Relaxed crystal structures

Tl2TiS3 (P21/m), relaxed in r2SCAN+rVV10:
{"group": "P2_1/m", "cell": {"a": 7.779, "b": 3.593, "c": 10.089, "beta": 98.72}, "sites": [["Tl", "2e", 0.4298, 0.25, 0.8434], ["Tl", "2e", 0.7558, 0.25, 0.496], ["Ti", "2e", 0.0939, 0.25, 0.1627], ["S", "2e", 0.8183, 0.25, -0.0179], ["S", "2e", 0.0386, 0.25, 0.7214], ["S", "2e", 0.3579, 0.25, 0.3043]]}

Zr2SeS3 (P-3m1), relaxed in r2SCAN+rVV10:
{"group": "P-3m1", "cell": {"a": 7.402, "c": 5.97}, "sites": [["Zr", "1a", 0, 0, 0], ["Zr", "3e", 0.5, 0, 0], ["Se", "2d", "1/3", "2/3", 0.2715], ["S", "6i", 0.8331, 0.1669, 0.2388]]}

Ca2ThS3 (P63/mmc), relaxed in r2SCAN+rVV10:
{"group": "P6_3/mmc", "cell": {"a": 3.954, "c": 20.38}, "sites": [["Ca", "4f", "1/3", "2/3", 0.5804], ["Th", "2b", 0, 0, 0.25], ["S", "2a", 0, 0, 0], ["S", "4f", "1/3", "2/3", 0.161]]}

Ca2ThS3 (P-3m1), relaxed in r2SCAN+rVV10:
{"group": "P-3m1", "cell": {"a": 3.954, "c": 10.088}, "sites": [["Ca", "2d", "1/3", "2/3", 0.3373], ["Th", "1a", 0, 0, 0], ["S", "1b", 0, 0, 0.5], ["S", "2d", "1/3", "2/3", 0.824]]}

Na2ThS3 (P63/mmc), relaxed in r2SCAN+rVV10:
{"group": "P6_3/mmc", "cell": {"a": 3.956, "c": 21.179}, "sites": [["Na", "4f", "1/3", "2/3", 0.5712], ["Th", "2b", 0, 0, 0.25], ["S", "2a", 0, 0, 0], ["S", "4f", "1/3", "2/3", 0.1702]]}

Na2ThS3 (P-3m1), relaxed in r2SCAN+rVV10:
{"group": "P-3m1", "cell": {"a": 4.941, "c": 5.796}, "sites": [["Na", "2d", "1/3", "2/3", 0.3934], ["Th", "1a", 0, 0, 0], ["S", "1b", 0, 0, 0.5], ["S", "2d", "1/3", "2/3", 0.8806]]}

Sr2ThS3 (P63/mmc), relaxed in r2SCAN+rVV10:
{"group": "P6_3/mmc", "cell": {"a": 4.089, "c": 21.183}, "sites": [["Sr", "4f", "1/3", "2/3", 0.5837], ["Th", "2b", 0, 0, 0.25], ["S", "2a", 0, 0, 0], ["S", "4f", "1/3", "2/3", 0.168]]}

Sr2YS3 (Immm), relaxed in r2SCAN+rVV10:
{"group": "Immm", "cell": {"a": 4.079, "b": 5.819, "c": 12.416}, "sites": [["Sr", "4i", 0, 0, 0.3307], ["Y", "2a", 0, 0, 0], ["S", "2d", 0.5, 0, 0.5], ["S", "4j", 0.5, 0, 0.1539]]}
